Relaxed structures from a DFT study of Sn(OMe)4 adsorbed on bare Cu(111)

They can include metastable forms and reference structures, such as a clean host or a free molecule. Learned potentials proposed many of the starting structures, and made any amorphous part.

A slab (C4Cu64H12O4Sn), relaxed in r2SCAN+rVV10 with the first 32 atoms held:
85
Lattice="10.07 0 0 -5.035 8.7209 0 0 0 27" pbc="T T F"
Cu 0 1.454 5
Cu 2.518 1.454 5
Cu 5.035 1.454 5
Cu 7.553 1.454 5
Cu -1.259 3.634 5
Cu 1.259 3.634 5
Cu 3.776 3.634 5
Cu 6.294 3.634 5
Cu -2.518 5.814 5
Cu 0 5.814 5
Cu 2.518 5.814 5
Cu 5.035 5.814 5
Cu -3.776 7.994 5
Cu -1.259 7.994 5
Cu 1.259 7.994 5
Cu 3.776 7.994 5
Cu 1.259 0.727 7.056
Cu 3.776 0.727 7.056
Cu 6.294 0.727 7.056
Cu 8.811 0.727 7.056
Cu 0 2.907 7.056
Cu 2.518 2.907 7.056
Cu 5.035 2.907 7.056
Cu 7.553 2.907 7.056
Cu -1.259 5.087 7.056
Cu 1.259 5.087 7.056
Cu 3.776 5.087 7.056
Cu 6.294 5.087 7.056
Cu -2.518 7.267 7.056
Cu 0 7.267 7.056
Cu 2.518 7.267 7.056
Cu 5.035 7.267 7.056
Cu 3.771 6.574 9.035
Cu 2.49 0.012 9.075
Cu 5.018 0.009 9.122
Cu 7.511 0.002 9.127
Cu 10.04 0.016 9.091
Cu 1.224 2.211 9.101
Cu 3.737 2.213 9.108
Cu 6.264 2.194 9.094
Cu 8.781 2.193 9.085
Cu 2.482 4.372 9.1
Cu 4.972 4.373 9.137
Cu 7.521 4.374 9.092
Cu -1.274 6.537 9.122
Cu 1.198 6.574 9.122
Cu 6.263 6.553 9.093
Cu -0.009 4.382 9.152
Cu 2.566 5.91 10.96
Cu 2.473 1.415 11.085
Cu -0.045 1.465 11.109
Cu 4.985 1.503 11.105
Cu 7.521 1.501 11.123
Cu -1.321 3.626 11.109
Cu 6.248 3.655 11.137
Cu -2.585 5.823 11.115
Cu 5.011 5.852 11.146
Cu -3.812 8.008 11.126
Cu -1.319 8.014 11.108
Cu 3.781 8.04 11.127
Cu 1.233 3.604 11.199
Cu 3.737 3.658 11.241
Cu -0.079 5.814 11.238
Cu 1.208 8.085 11.242
O 2.391 3.721 12.922
O 0.124 5.667 13.248
O 1.571 8.068 13.229
Sn 2.17 6 13.375
H 2.834 1.78 13.544
H -0.544 3.731 13.669
H 5.603 1.014 13.923
C 2.407 2.713 13.937
H -0.341 8.205 14.049
C -0.602 4.758 14.061
H -1.657 5.054 14.072
C 0.652 8.662 14.136
H 1.395 2.503 14.294
H 3.02 3.051 14.778
H -0.213 4.772 15.082
H 1.004 8.535 15.164
O 2.303 5.822 15.341
H 3.387 7.574 15.738
H 4.318 6.066 15.852
C 3.332 6.516 16.025
H 3.119 6.465 17.095

A slab (C4Cu64H12O4Sn), relaxed in r2SCAN+rVV10 with the first 32 atoms held:
85
Lattice="10.07 0 0 -5.035 8.7209 0 0 0 27" pbc="T T F"
Cu 0 1.454 5
Cu 2.518 1.454 5
Cu 5.035 1.454 5
Cu 7.553 1.454 5
Cu -1.259 3.634 5
Cu 1.259 3.634 5
Cu 3.776 3.634 5
Cu 6.294 3.634 5
Cu -2.518 5.814 5
Cu 0 5.814 5
Cu 2.518 5.814 5
Cu 5.035 5.814 5
Cu -3.776 7.994 5
Cu -1.259 7.994 5
Cu 1.259 7.994 5
Cu 3.776 7.994 5
Cu 1.259 0.727 7.056
Cu 3.776 0.727 7.056
Cu 6.294 0.727 7.056
Cu 8.811 0.727 7.056
Cu 0 2.907 7.056
Cu 2.518 2.907 7.056
Cu 5.035 2.907 7.056
Cu 7.553 2.907 7.056
Cu -1.259 5.087 7.056
Cu 1.259 5.087 7.056
Cu 3.776 5.087 7.056
Cu 6.294 5.087 7.056
Cu -2.518 7.267 7.056
Cu 0 7.267 7.056
Cu 2.518 7.267 7.056
Cu 5.035 7.267 7.056
Cu 2.464 0.046 9.066
Cu 5.018 0.02 9.119
Cu 7.501 0.01 9.126
Cu 10.04 0.026 9.092
Cu 1.239 2.197 9.113
Cu 6.245 2.192 9.117
Cu 8.775 2.205 9.084
Cu -0.032 4.401 9.125
Cu 2.492 4.369 9.084
Cu 5.007 4.374 9.088
Cu 7.522 4.383 9.095
Cu -1.275 6.535 9.075
Cu -3.789 6.567 9.099
Cu 1.222 6.56 9.124
Cu 3.754 6.562 9.085
Cu 3.745 2.167 9.161
Cu -1.386 7.987 10.965
Cu -0.068 1.488 11.109
Cu 7.547 1.489 11.121
Cu -1.296 3.665 11.13
Cu 1.224 3.683 11.104
Cu 3.762 3.675 11.111
Cu 6.276 3.682 11.113
Cu -2.553 5.831 11.146
Cu 2.549 5.807 11.086
Cu 5.022 5.836 11.13
Cu -3.844 8.008 11.126
Cu 3.763 8.014 11.113
Cu 2.423 1.523 11.238
Cu 5.048 1.488 11.225
Cu -0.016 5.819 11.244
Cu 1.275 7.991 11.199
O 0.596 7.028 12.905
O 2.286 1.189 13.211
O 5.238 1.159 13.236
Sn -1.23 8.378 13.377
H 2.32 6.027 13.524
H 1.89 3.101 13.929
C 1.517 6.657 13.934
H 4.378 2.927 13.95
H 6.151 2.851 13.963
C 5.238 2.27 14.128
H 0.621 1.893 14.225
C 1.706 2.048 14.18
H 1.967 7.551 14.375
H 0.994 6.096 14.713
H 2.134 1.846 15.167
H 5.214 1.918 15.162
O -1.201 8.229 15.35
H -3.267 8.022 15.665
H -2.314 6.539 15.879
C -2.302 7.628 16.01
H -2.213 7.841 17.078

A slab (C4Cu64H12O4Sn), relaxed in r2SCAN+rVV10 with the first 32 atoms held:
85
Lattice="10.07 0 0 -5.035 8.7209 0 0 0 27" pbc="T T F"
Cu 0 1.454 5
Cu 2.518 1.454 5
Cu 5.035 1.454 5
Cu 7.553 1.454 5
Cu -1.259 3.634 5
Cu 1.259 3.634 5
Cu 3.776 3.634 5
Cu 6.294 3.634 5
Cu -2.518 5.814 5
Cu 0 5.814 5
Cu 2.518 5.814 5
Cu 5.035 5.814 5
Cu -3.776 7.994 5
Cu -1.259 7.994 5
Cu 1.259 7.994 5
Cu 3.776 7.994 5
Cu 1.259 0.727 7.056
Cu 3.776 0.727 7.056
Cu 6.294 0.727 7.056
Cu 8.811 0.727 7.056
Cu 0 2.907 7.056
Cu 2.518 2.907 7.056
Cu 5.035 2.907 7.056
Cu 7.553 2.907 7.056
Cu -1.259 5.087 7.056
Cu 1.259 5.087 7.056
Cu 3.776 5.087 7.056
Cu 6.294 5.087 7.056
Cu -2.518 7.267 7.056
Cu 0 7.267 7.056
Cu 2.518 7.267 7.056
Cu 5.035 7.267 7.056
Cu 2.483 0.021 9.082
Cu 5.002 0.014 9.087
Cu 7.524 0.007 9.095
Cu 10.036 0.013 9.088
Cu 1.222 2.211 9.105
Cu 3.742 2.22 9.125
Cu 6.262 2.201 9.091
Cu 8.783 2.204 9.089
Cu 2.485 4.361 9.143
Cu 4.984 4.377 9.118
Cu 7.522 4.383 9.086
Cu -1.27 6.546 9.123
Cu 1.212 6.549 9.102
Cu 3.75 6.562 9.067
Cu 6.259 6.557 9.092
Cu -0.012 4.396 9.158
Cu 2.522 5.9 11.047
Cu -0.068 1.439 11.098
Cu 2.475 1.441 11.11
Cu 5.014 1.452 11.107
Cu 7.513 1.47 11.127
Cu -1.334 3.643 11.107
Cu 6.282 3.65 11.11
Cu -2.581 5.838 11.109
Cu 5.015 5.864 11.125
Cu -3.821 8.018 11.122
Cu -1.318 8.04 11.104
Cu 1.225 8.042 11.109
Cu 3.74 8.027 11.14
Cu 1.188 3.585 11.198
Cu 3.798 3.628 11.232
Cu -0.083 5.874 11.27
O 1.286 3.421 13.2
O 3.994 3.98 13.194
O 0.159 5.954 13.244
Sn 2.233 5.27 13.419
H -0.047 1.979 13.81
H 5.217 2.439 13.833
H -0.705 3.638 13.81
H -1.46 7.071 13.876
H 0.079 7.955 13.853
H 3.471 2.123 13.994
C 0.186 3.031 14.013
C 4.248 2.893 14.076
C -0.382 6.977 14.062
H 0.453 3.141 15.068
H 4.278 3.248 15.11
H -0.221 6.734 15.116
O 2.282 5.413 15.389
H 4.37 5.634 15.499
C 3.446 5.92 16.018
H 3.421 7.013 16.088
H 3.49 5.514 17.033

The free adsorbate (C4H12O4Sn), relaxed in r2SCAN+rVV10:
21
C4H12O4Sn
Sn 0.063 0.233 -0.461
C 1.353 -2.309 -1.008
O 1.359 -0.928 -1.35
H 1.426 -2.473 0.074
H 2.223 -2.767 -1.481
H 0.455 -2.816 -1.377
C 1.686 0.306 1.973
O 0.362 0.141 1.479
H 1.672 0.069 3.039
H 2.04 1.336 1.854
H 2.401 -0.363 1.481
C -0.615 3.001 -1.058
O 0.361 1.982 -1.259
H -1.61 2.69 -1.39
H -0.675 3.308 -0.008
H -0.304 3.863 -1.651
C -2.454 -1.088 0.273
O -1.815 -0.257 -0.692
H -2.258 -0.763 1.299
H -2.142 -2.133 0.174
H -3.528 -1.032 0.088

A slab (C4Cu64H12O4Sn), relaxed in rev-vdW-DF2 with the first 32 atoms held:
85
Lattice="10.204 0 0 -5.102 8.8369 0 0 0 27.3591" pbc="T T F"
Cu 0 1.473 5.066
Cu 2.551 1.473 5.066
Cu 5.102 1.473 5.066
Cu 7.653 1.473 5.066
Cu -1.276 3.682 5.066
Cu 1.276 3.682 5.066
Cu 3.826 3.682 5.066
Cu 6.378 3.682 5.066
Cu -2.551 5.891 5.066
Cu 0 5.891 5.066
Cu 2.551 5.891 5.066
Cu 5.102 5.891 5.066
Cu -3.826 8.1 5.066
Cu -1.276 8.1 5.066
Cu 1.276 8.1 5.066
Cu 3.826 8.1 5.066
Cu 1.276 0.737 7.15
Cu 3.826 0.737 7.15
Cu 6.378 0.737 7.15
Cu 8.928 0.737 7.15
Cu 0 2.946 7.15
Cu 2.551 2.946 7.15
Cu 5.102 2.946 7.15
Cu 7.653 2.946 7.15
Cu -1.276 5.155 7.15
Cu 1.276 5.155 7.15
Cu 3.826 5.155 7.15
Cu 6.378 5.155 7.15
Cu -2.551 7.364 7.15
Cu 0 7.364 7.15
Cu 2.552 7.364 7.15
Cu 5.102 7.364 7.15
Cu 2.527 0.008 9.188
Cu 5.088 0.007 9.237
Cu 7.614 0.001 9.242
Cu 10.179 0.015 9.207
Cu 1.245 2.243 9.222
Cu 3.79 2.241 9.221
Cu 6.352 2.222 9.21
Cu 8.903 2.222 9.2
Cu 2.519 4.432 9.228
Cu 7.625 4.431 9.208
Cu -1.285 6.619 9.242
Cu 6.351 6.637 9.209
Cu 1.218 6.659 9.248
Cu 3.821 6.657 9.16
Cu -0.003 4.441 9.274
Cu 5.04 4.426 9.259
Cu 2.6 5.989 11.123
Cu 2.512 1.426 11.217
Cu 5.057 1.522 11.242
Cu -0.038 1.484 11.256
Cu 7.63 1.52 11.265
Cu -1.331 3.673 11.252
Cu 6.34 3.7 11.284
Cu -2.613 5.896 11.262
Cu 5.086 5.924 11.289
Cu -3.857 8.109 11.272
Cu -1.331 8.117 11.25
Cu 3.839 8.147 11.267
Cu 1.252 3.656 11.357
Cu 3.797 3.698 11.394
Cu -0.073 5.888 11.394
Cu 1.227 8.197 11.384
O 2.497 3.76 13.054
O 0.145 5.781 13.418
O 1.588 8.217 13.385
Sn 2.215 6.146 13.59
H 2.345 1.752 13.674
H -0.499 3.846 13.942
H 5.69 1.073 14.053
C 2.528 2.763 14.087
H -1.667 5.176 14.21
C 5.788 0.001 14.303
C -0.599 4.902 14.262
H -0.315 8.371 14.261
H 3.515 2.76 14.581
H 1.751 2.976 14.839
H -0.249 4.997 15.302
H 1.077 8.746 15.33
O 2.241 5.938 15.587
H 4.089 4.949 15.857
C 3.475 5.771 16.273
H 4.086 6.692 16.265
H 3.246 5.523 17.321

A slab (C4Cu64H12O4Sn), relaxed in vdW-DF2 with the first 32 atoms held:
85
Lattice="10.6168 0 0 -5.3084 9.1944 0 0 0 28.4661" pbc="T T F"
Cu 0 1.533 5.271
Cu 2.655 1.533 5.271
Cu 5.308 1.533 5.271
Cu 7.963 1.533 5.271
Cu -1.327 3.831 5.271
Cu 1.327 3.831 5.271
Cu 3.981 3.831 5.271
Cu 6.636 3.831 5.271
Cu -2.655 6.13 5.271
Cu 0 6.13 5.271
Cu 2.655 6.13 5.271
Cu 5.308 6.13 5.271
Cu -3.981 8.428 5.271
Cu -1.327 8.428 5.271
Cu 1.327 8.428 5.271
Cu 3.981 8.428 5.271
Cu 1.327 0.766 7.439
Cu 3.981 0.766 7.439
Cu 6.636 0.766 7.439
Cu 9.289 0.766 7.439
Cu 0 3.065 7.439
Cu 2.655 3.065 7.439
Cu 5.308 3.065 7.439
Cu 7.963 3.065 7.439
Cu -1.327 5.363 7.439
Cu 1.327 5.363 7.439
Cu 3.981 5.363 7.439
Cu 6.636 5.363 7.439
Cu -2.655 7.662 7.439
Cu 0 7.662 7.439
Cu 2.655 7.662 7.439
Cu 5.308 7.662 7.439
Cu 3.977 6.912 9.54
Cu -2.664 9.19 9.537
Cu 10.609 0.009 9.559
Cu 1.308 2.337 9.591
Cu 3.947 2.334 9.585
Cu 6.62 2.307 9.569
Cu 9.278 2.302 9.557
Cu 2.629 4.619 9.642
Cu 5.244 4.589 9.638
Cu 7.946 4.602 9.566
Cu -1.315 6.868 9.614
Cu 6.624 6.897 9.559
Cu 0.003 9.189 9.608
Cu 2.614 9.186 9.618
Cu 0.023 4.614 9.666
Cu 1.281 6.918 9.668
Cu 2.628 1.436 11.638
Cu 2.749 6.266 11.634
Cu -0.027 1.523 11.705
Cu 5.272 1.59 11.673
Cu 7.958 1.585 11.711
Cu -1.38 3.798 11.694
Cu 6.619 3.84 11.741
Cu -2.713 6.121 11.71
Cu 5.332 6.154 11.722
Cu -3.994 8.416 11.725
Cu -1.376 8.429 11.69
Cu 4.032 8.489 11.693
Cu 1.286 3.747 11.845
Cu 4.007 3.848 11.891
Cu -0.1 6.099 11.866
Cu 1.285 8.565 11.873
O 2.618 3.851 13.473
O 0.179 5.991 13.908
O 1.571 8.564 13.937
H 2.638 1.869 14.231
Sn 2.259 6.486 14.263
H 5.838 1.056 14.594
C 2.647 2.909 14.58
H -0.649 4.175 14.593
H -1.692 5.609 14.739
C -0.663 5.247 14.828
H -0.362 8.715 14.771
C 0.624 9.188 14.844
H 1.773 3.069 15.219
H 3.557 3.067 15.17
H -0.309 5.397 15.848
H 0.988 9.092 15.87
O 2.025 6.304 16.306
H 3.683 5.128 16.899
C 3.145 6.043 17.177
H 3.859 6.875 17.19
H 2.751 5.913 18.188

The free adsorbate (C4H12O4Sn), relaxed in rev-vdW-DF2:
21
C4H12O4Sn
Sn 0.002 0.001 0.001
C 2.723 0.134 -1.132
O 1.919 -0.465 -0.109
H 2.434 -0.213 -2.138
H 3.762 -0.176 -0.944
H 2.675 1.234 -1.109
C -1.375 2.546 -0.583
O -0.102 1.952 -0.301
H -2.055 2.493 0.284
H -1.869 2.079 -1.45
H -1.188 3.605 -0.813
C -1.573 -2.193 -1.189
O -1.192 -0.821 -1.343
H -2.041 -2.388 -0.211
H -2.306 -2.411 -1.979
H -0.715 -2.876 -1.314
C 0.224 -0.487 2.903
O -0.618 -0.661 1.758
H 0.333 0.576 3.176
H 1.227 -0.918 2.753
H -0.262 -1.011 3.739

The free adsorbate (C4H12O4Sn), relaxed in vdW-DF2:
21
C4H12O4Sn
Sn 0 0.001 0
C 2.777 0.146 -1.154
O 1.955 -0.463 -0.116
H 2.477 -0.192 -2.15
H 3.8 -0.18 -0.963
H 2.734 1.237 -1.115
C -1.408 2.593 -0.602
O -0.114 1.986 -0.32
H -2.072 2.539 0.266
H -1.897 2.124 -1.459
H -1.21 3.641 -0.831
C -1.606 -2.242 -1.205
O -1.225 -0.844 -1.356
H -2.064 -2.433 -0.232
H -2.334 -2.446 -1.991
H -0.747 -2.907 -1.336
C 0.237 -0.497 2.96
O -0.618 -0.674 1.794
H 0.345 0.559 3.221
H 1.227 -0.933 2.806
H -0.259 -1.016 3.782
